Relaxed structures from a DFT study of gaseous In(SH)2; name: bis(sulfanyl)indium

They can include metastable forms and fragments. An ion may have rearranged or come apart. Learned potentials proposed many of the starting structures.

The neutral form of In(SH)2 (2 H, 1 In and 2 S atoms, doublet), relaxed in ωB97X-D3(BJ):
5
pbc="F F F"
In 0.483 0.315 0.169
S 0.198 -0.514 -2.064
H 1.361 -0.013 -2.498
S -1.307 -0.207 1.679
H -0.734 0.419 2.715

The cation of In(SH)2 (2 H, 1 In and 2 S atoms, charge +1, singlet), relaxed in ωB97X-D3(BJ):
5
pbc="F F F"
In -0.295 0.097 -0.126
S 0.355 -0.499 -2.228
H 1.549 0.109 -2.091
S -1.022 0.719 1.944
H -0.587 -0.427 2.501

The anion of In(SH)2 (2 H, 1 In and 2 S atoms, charge -1, singlet), relaxed in ωB97X-D3(BJ):
5
pbc="F F F"
In -0.407 -0.987 1.054
S -0.494 1.423 0.176
H -1.25 1.864 1.19
S 1.049 -1.749 -0.913
H 1.102 -0.55 -1.506
